Relaxed surfaces of SiSc2Sb (Cmcm)

Miller indices refer to the conventional cell with roughly a = 4.0 Å, b = 21.4 Å, c = 3.8 Å. A slab's termination, or an adsorbate's site, needn't be the most stable one. Unless it was free, the lattice is the bulk crystal's, which may come from another functional.

A (010) slab (2 Sb, 4 Sc and 2 Si atoms), relaxed in r2SCAN:
8
Lattice="3.8478 0 0 0 4.1689 0 0 0 23.0971" pbc="T T F"
Sb 0.962 0 7.336
Sc 2.886 2.084 7.927
Sc 0.962 0 10.252
Si 2.886 2.084 10.744
Si 0.962 2.084 12.354
Sc 2.886 0 12.845
Sc 0.962 2.084 15.17
Sb 2.886 0 15.761

A (010) slab with O added as an adsorbate (1 O, 4 Sb, 8 Sc and 4 Si atoms), relaxed in r2SCAN with the first 8 atoms held:
17
Lattice="3.8478 4.1689 0 -3.8478 4.1689 0 0 0 23.0971" pbc="T T F"
Sb -2.886 4.169 6.086
Sb 0.962 4.169 6.086
Sc -0.962 2.084 6.677
Sc -0.962 6.253 6.677
Sc -2.886 4.169 9.002
Sc 0.962 4.169 9.002
Si -0.962 2.084 9.494
Si -0.962 6.253 9.494
Si 0.911 2.093 11.107
Si 1.013 6.262 11.107
Sc 2.886 4.129 11.574
Sc -0.962 4.224 11.609
Sc 0.592 2.033 13.961
Sc 1.332 6.202 13.961
Sb 2.886 3.736 14.42
Sb -0.962 4.718 14.664
O -0.962 2.615 15.027

A (010) slab with O added as an adsorbate (1 O, 4 Sb, 8 Sc and 4 Si atoms), relaxed in r2SCAN with the first 8 atoms held:
17
Lattice="3.8478 4.1689 0 -3.8478 4.1689 0 0 0 23.0971" pbc="T T F"
Sb -2.886 4.169 6.086
Sb 0.962 4.169 6.086
Sc -0.962 2.084 6.677
Sc -0.962 6.253 6.677
Sc -2.886 4.169 9.002
Sc 0.962 4.169 9.002
Si -0.962 2.084 9.494
Si -0.962 6.253 9.494
Si 0.962 2.041 11.106
Si 0.962 6.297 11.105
Sc -0.901 4.169 11.59
Sc 2.824 4.169 11.59
Sc 0.962 1.66 13.949
Sc 0.962 6.684 13.947
Sb -0.477 4.172 14.526
Sb 2.401 4.172 14.526
O -2.886 4.171 15.025

A (010) slab (4 Sb, 8 Sc and 4 Si atoms), relaxed in r2SCAN with the first 8 atoms held:
16
Lattice="3.8478 4.1689 0 -3.8478 4.1689 0 0 0 23.0971" pbc="T T F"
Sb -2.886 4.169 6.086
Sb 0.962 4.169 6.086
Sc -0.962 2.084 6.677
Sc -0.962 6.253 6.677
Sc -2.886 4.169 9.002
Sc 0.962 4.169 9.002
Si -0.962 2.084 9.494
Si -0.962 6.253 9.494
Si 0.962 2.085 11.105
Si 0.962 6.254 11.105
Sc -0.962 4.169 11.595
Sc 2.886 4.169 11.595
Sc 0.962 2.082 13.926
Sc 0.962 6.251 13.926
Sb -0.962 4.167 14.508
Sb 2.886 4.167 14.504
